Relaxed crystal structures

Li2MgCo3O8 (C2/m), relaxed in r2SCAN+U:
{"group": "C2/m", "cell": {"a": 9.831, "b": 5.679, "c": 5.829, "beta": 125.02}, "sites": [["Li", "2a", 0, 0, 0], ["Li", "2b", 0, 0.5, 0], ["Mg", "2c", 0, 0, 0.5], ["Co", "2d", 0, 0.5, 0.5], ["Co", "4f", 0.25, 0.25, 0.5], ["O", "4i", 0.2482, 0, 0.7017], ["O", "4i", 0.2605, 0, 0.2916], ["O", "8j", 0.0199, 0.2663, 0.2923]]}

Sr2Co2O5 (Ima2), relaxed in r2SCAN+U:
{"group": "Ima2", "cell": {"a": 16.096, "b": 5.471, "c": 5.367}, "sites": [["Sr", "8c", 0.1099, 0.0094, 0.5], ["Co", "4a", 0, 0, 0.0021], ["Co", "4b", 0.25, 0.9377, 0.9646], ["O", "8c", 0.9957, 0.2514, 0.2506], ["O", "8c", 0.1435, 0.0312, 0.0122], ["O", "4b", 0.25, 0.8814, 0.61]]}

CsCoO2 (Pna21), relaxed in r2SCAN+U:
{"group": "Pna2_1", "cell": {"a": 5.823, "b": 8.502, "c": 5.847}, "sites": [["Cs", "4a", 0.4722, 0.1233, 0.5], ["Co", "4a", 0.016, 0.1253, 0.006], ["O", "4a", -0.0182, 0.0331, 0.3009], ["O", "4a", 0.3168, 0.2124, 0.999]]}

CoO2 (Pna21), relaxed in r2SCAN+U:
{"group": "Pna2_1", "cell": {"a": 5.463, "b": 7.487, "c": 5.448}, "sites": [["Co", "4a", 0.0513, 0.1246, 0], ["O", "4a", 0.019, 0.0534, 0.3044], ["O", "4a", 0.3515, 0.1968, 0.9462]]}

Rb2Co2O5 (Cccm), relaxed in r2SCAN+U:
{"group": "Cccm", "cell": {"a": 7.413, "b": 16.609, "c": 5.886}, "sites": [["Rb", "8l", 0.1826, 0.5897, 0], ["Co", "8l", 0.1378, 0.1558, 0], ["O", "4e", 0.25, 0.25, 0], ["O", "8h", 0, 0.1472, 0.25], ["O", "8l", 0.2017, 0.419, 0]]}

Cs2Co2O5 (R32), relaxed in r2SCAN+U:
{"group": "R32", "cell": {"a": 5.484, "c": 23.074}, "sites": [["Cs", "6c", 0, 0, 0.101], ["Co", "6c", 0, 0, 0.3076], ["O", "6c", 0, 0, 0.2332], ["O", "9d", 0.6104, 0, 0]]}

Cs2Co2O5 (P63), relaxed in r2SCAN+U:
{"group": "P6_3", "cell": {"a": 5.474, "c": 16.03}, "sites": [["Cs", "2a", 0, 0, 0.1696], ["Cs", "2b", "1/3", "2/3", 0.3576], ["Co", "2a", 0, 0, 0.9594], ["Co", "2b", "1/3", "2/3", 0.0397], ["O", "2a", 0, 0, 0.8523], ["O", "2b", "1/3", "2/3", 0.1471], ["O", "6c", 0.2655, 0.3324, -0.0003]]}

Cs2Co2O5 (P63), relaxed in r2SCAN:
{"group": "P6_3", "cell": {"a": 5.454, "c": 16.031}, "sites": [["Cs", "2a", 0, 0, 0.1696], ["Cs", "2b", "1/3", "2/3", 0.3571], ["Co", "2a", 0, 0, 0.9594], ["Co", "2b", "1/3", "2/3", 0.0397], ["O", "2a", 0, 0, 0.8525], ["O", "2b", "1/3", "2/3", 0.1469], ["O", "6c", 0.2645, 0.3326, -0.0003]]}

Sr2CoO3F (Fmm2), relaxed in r2SCAN+U:
{"group": "Fmm2", "cell": {"a": 5.377, "b": 5.475, "c": 12.95}, "sites": [["Sr", "4a", 0, 0, 0], ["Sr", "4a", 0, 0, 0.2736], ["Co", "4a", 0, 0, 0.6205], ["O", "4a", 0, 0, 0.4683], ["O", "8b", 0.25, 0.25, 0.1417], ["F", "4a", 0, 0, 0.8121]]}

Cs2Co2O5 (P63), relaxed in r2SCAN+U:
{"group": "P6_3", "cell": {"a": 5.425, "c": 15.389}, "sites": [["Cs", "2b", "1/3", "2/3", 0.153], ["Cs", "2b", "1/3", "2/3", 0.846], ["Co", "2a", 0, 0, 0.0385], ["Co", "2b", "1/3", "2/3", 0.4613], ["O", "2a", 0, 0, 0.1499], ["O", "2b", "1/3", "2/3", 0.3497], ["O", "6c", 0.3334, 0.2866, -0.0004]]}

Cs2Co2O5 (Aea2), relaxed in r2SCAN+U:
{"group": "Aea2", "cell": {"a": 14.976, "b": 9.202, "c": 5.608}, "sites": [["Cs", "8b", 0.845, 0.0162, 0.2485], ["Co", "8b", 0.0396, 0.3317, 0.2427], ["O", "4a", 0, 0, 0.6214], ["O", "8b", 0.0051, 0.1918, 0.0383], ["O", "8b", 0.1541, 0.3351, 0.2566]]}
